Relaxed surfaces of HoAlTeO6 (P312)

Miller indices refer to the conventional cell with roughly a = 5.0 Å, c = 4.8 Å. A slab's termination, or an adsorbate's site, needn't be the most stable one. Unless it was free, the lattice is the bulk crystal's, which may come from another functional.

A (2-1-12) slab (6 Al, 6 Ho, 36 O and 6 Te atoms), relaxed in r2SCAN+rVV10:
54
Lattice="6.955 0 0 0 8.6624 0 0 0 26.4882" pbc="T T F"
O 6.782 0.037 7.768
O 1.963 1.542 8.621
O 1.925 7.053 8.55
Ho 3.404 0.132 8.967
Al 0.274 1.384 9.01
Te 0.146 7.33 8.993
O 5.204 7.044 9.146
O 5.237 1.546 9.18
O 4.777 4.325 9.378
O 0.162 2.848 10.134
O 0.148 5.787 10.13
O 0.345 8.661 10.314
Te 5.21 2.909 10.512
Al 5.191 5.732 10.493
Ho 1.784 4.279 10.694
O 3.333 5.92 10.944
O 3.344 2.717 11.006
O 3.238 0.024 11.166
O 5.521 4.348 11.775
O 5.356 1.628 11.986
O 5.339 7.05 11.951
Al 3.495 1.461 12.379
Te 3.468 7.2 12.352
Ho 6.855 0.012 12.518
O 1.605 1.555 12.745
O 1.584 7.095 12.727
O 1.39 4.328 12.877
O 3.766 8.659 13.612
O 3.552 5.886 13.743
O 3.572 2.764 13.761
Ho 5.257 4.343 13.97
Te 1.689 2.869 14.137
Al 1.662 5.792 14.109
O 6.773 2.718 14.537
O 6.756 5.959 14.502
O 6.591 0.016 14.714
O 1.919 4.356 15.323
O 1.824 1.588 15.544
O 1.813 7.048 15.482
Ho 3.373 8.61 15.794
Al 6.921 1.401 15.996
Te 6.902 7.24 15.976
O 4.811 4.33 16.174
O 5.009 1.455 16.358
O 4.995 7.18 16.354
O 0.38 8.656 17.11
O 6.908 2.713 17.342
O 6.875 5.877 17.308
Te 5.01 2.999 17.495
Ho 1.753 4.463 17.522
Al 4.882 5.715 17.478
O 3.232 2.722 17.938
O 3.194 5.873 17.867
O 5.33 4.368 18.721

A (11-22) slab (6 Al, 6 Ho, 36 O and 6 Te atoms), relaxed in r2SCAN+rVV10:
54
Lattice="6.955 0 0 0 8.6624 0 0 0 24.603" pbc="T T F"
O 6.099 0.024 7.499
O 5.724 2.618 7.815
O 5.513 6.301 7.846
O 1.529 0.048 8.001
O 1.571 2.784 7.969
O 1.492 6.058 8.001
Te 0.255 1.516 8.095
Al 0.227 7.219 8.083
Ho 3.808 8.422 8.13
O 4.072 4.311 9.329
Ho 1.814 4.556 9.411
O 3.943 1.434 9.504
Al 5.258 2.865 9.603
Te 5.284 5.768 9.651
O 3.808 7.044 9.681
O 6.719 1.506 9.899
O 6.511 4.322 9.873
O 6.665 7.138 9.88
O 2.233 8.617 11.149
O 2.102 2.737 11.239
O 2.085 5.901 11.333
Te 3.456 1.408 11.405
O 4.87 2.717 11.445
O 4.889 5.888 11.534
Al 3.466 7.187 11.531
Ho 6.935 8.596 11.555
O 4.683 8.625 11.731
O 0.474 4.293 12.872
Ho 5.177 4.265 13.048
O 0.268 1.557 13.069
Al 1.691 2.856 13.072
Te 1.701 5.74 13.198
O 0.287 7.048 13.158
O 3.071 1.57 13.27
O 3.055 7.068 13.364
O 2.924 4.286 13.454
O 5.447 2.807 14.723
O 5.393 5.837 14.704
O 5.601 8.653 14.73
O 1.349 2.713 14.922
Te 6.828 1.437 14.952
Al 6.854 7.197 15
O 1.214 5.765 15.099
Ho 3.343 0.225 15.192
O 1.085 8.642 15.274
Al 4.93 2.888 16.52
Ho 1.349 4.091 16.473
Te 4.902 5.847 16.508
O 3.664 1.727 16.602
O 3.628 4.38 16.602
O 3.586 7.115 16.634
O 6.599 1.97 16.757
O 6.388 6.949 16.788
O 6.013 4.356 17.104

A (10-10) slab (3 Al, 3 Ho, 18 O and 3 Te atoms), relaxed in r2SCAN+rVV10 with the first 9 atoms held:
27
Lattice="4.8332 0 0 0 5.0012 0 0 0 26.8992" pbc="T T F"
Al 2.417 2.501 12.001
O 1.362 0.919 12.131
O 3.471 4.082 12.131
O 3.471 1.598 13.306
O 1.362 3.404 13.306
Te 2.417 0 13.445
O 1.362 0.678 14.898
Ho 0 2.501 14.889
O 3.471 4.323 14.898
O 3.325 1.468 7.729
O 1.509 3.533 7.729
Al 2.417 0 8.026
O 1.26 0.946 9.032
O 3.573 4.055 9.032
Te 2.417 2.501 9.054
O 3.44 1.791 10.542
O 1.394 3.211 10.542
Ho 0 0 10.617
Al 2.417 0 16.306
O 3.458 1.588 16.486
O 1.375 3.414 16.486
O 1.358 0.912 17.59
O 3.476 4.09 17.59
Te 2.417 2.501 17.884
Ho 0 0 18.879
O 3.508 1.712 19.196
O 1.325 3.289 19.196

A (0001) slab (6 Al, 6 Ho, 36 O and 6 Te atoms), relaxed in r2SCAN+rVV10:
54
Lattice="5.0012 0 0 0 8.6624 0 0 0 29.8396" pbc="T T F"
Ho 0.105 8.401 8.231
O 1.278 6.333 8.829
O 2.004 0.063 8.957
O 1.664 2.703 9.024
O 4.391 4.235 9.001
O 3.828 6.967 8.962
O 4.231 1.489 9.062
Al 0.127 2.91 10.029
Te 4.902 5.701 9.998
Te 2.583 1.516 10.111
Al 2.389 7.204 10.101
O 0.758 7.164 11.048
O 0.745 4.386 11.117
O 3.3 5.87 11.082
O 3.177 8.637 11.116
O 0.982 1.593 11.175
O 3.556 2.749 11.172
Ho 4.995 0.042 12.511
Ho 2.507 4.3 12.499
O 1.611 5.917 13.84
O 4.092 7.099 13.847
O 1.822 0 13.869
O 4.082 1.596 13.887
O 1.568 2.755 13.883
O 4.33 4.323 13.857
Te 2.488 1.449 14.944
Al 4.991 2.893 14.937
Te 0.013 5.78 14.896
Al 2.511 7.224 14.902
O 0.89 1.586 15.999
O 3.409 2.768 15.993
O 0.678 4.331 15.97
O 3.42 5.927 15.953
O 0.933 7.086 15.956
O 3.172 8.654 15.982
Ho 2.507 4.373 17.328
Ho 4.995 8.631 17.341
O 1.756 0.055 18.723
O 4.325 4.306 18.723
O 1.519 5.924 18.664
O 3.946 7.08 18.668
O 4.202 1.539 18.758
O 1.743 2.832 18.792
Al 0.112 2.872 19.739
Te 4.919 5.847 19.728
Te 2.6 1.369 19.841
Al 2.374 7.241 19.811
O 3.27 5.82 20.778
O 0.837 7.034 20.816
O 3.11 8.566 20.838
O 3.674 2.636 20.877
O 0.496 4.394 20.882
O 1.223 2.002 21.011
Ho 2.396 4.07 21.609

A (2-1-12) slab (9 Al, 9 Ho, 54 O and 9 Te atoms), relaxed in r2SCAN+rVV10 with the first 29 atoms held:
81
Lattice="6.955 0 0 0 8.6624 0 0 0 30.2577" pbc="T T F"
O 6.591 0.009 12.161
O 1.925 4.341 12.883
O 1.763 7.079 13.039
O 1.751 1.574 13.051
Ho 3.359 0 13.391
Al 6.836 1.444 13.391
Te 6.836 7.219 13.391
O 4.966 1.574 13.732
O 4.954 7.079 13.743
O 4.793 4.341 13.899
O 0.127 0.009 14.621
O 6.92 2.748 14.777
O 6.908 5.905 14.788
Te 5.038 2.887 15.129
Ho 1.561 4.331 15.129
Al 5.038 5.775 15.129
O 3.156 2.748 15.481
O 3.168 5.905 15.469
O 2.995 0.009 15.637
O 5.283 4.341 16.359
O 5.11 1.574 16.526
O 5.122 7.079 16.515
Ho 6.717 0 16.867
Al 3.24 1.444 16.867
Te 3.24 7.219 16.867
O 1.37 1.574 17.207
O 1.358 7.079 17.218
O 1.196 4.341 17.375
O 3.485 0.009 18.096
O 4.956 4.375 7.033
O 0.119 2.732 7.808
O 0.144 5.896 7.879
Te 5.292 2.998 8.249
Ho 1.596 4.5 8.244
Al 5.409 5.732 8.275
O 3.403 2.718 8.445
O 3.442 5.908 8.473
O 3.005 0.013 8.705
O 5.316 1.477 9.43
O 5.33 7.182 9.446
O 5.516 4.339 9.554
Al 3.41 1.413 9.822
Te 3.426 7.256 9.837
Ho 0.005 8.621 9.969
O 1.544 1.593 10.249
O 1.549 7.046 10.285
O 1.417 4.354 10.435
O 3.71 0.015 11.135
O 3.539 2.742 11.243
O 3.549 5.935 11.266
Te 1.667 2.885 11.645
Ho 5.092 4.351 11.712
Al 1.688 5.783 11.651
O 6.738 2.754 12.015
O 6.751 5.912 11.998
O 3.338 2.754 18.243
O 3.326 5.912 18.26
Ho 4.984 4.351 18.546
Te 1.455 2.885 18.613
Al 1.433 5.783 18.607
O 6.537 2.742 19.015
O 6.527 5.935 18.992
O 6.366 0.015 19.123
O 1.705 4.354 19.823
O 1.578 1.593 20.008
O 1.572 7.046 19.973
Ho 3.117 8.621 20.289
Al 6.666 1.413 20.435
Te 6.65 7.256 20.421
O 4.56 4.339 20.704
O 4.76 1.477 20.828
O 4.746 7.182 20.812
O 0.116 0.013 21.553
O 6.674 2.718 21.813
O 6.634 5.908 21.785
Te 4.784 2.998 22.008
Ho 1.525 4.5 22.013
Al 4.667 5.732 21.982
O 3.002 2.732 22.449
O 2.977 5.896 22.378
O 5.12 4.375 23.225
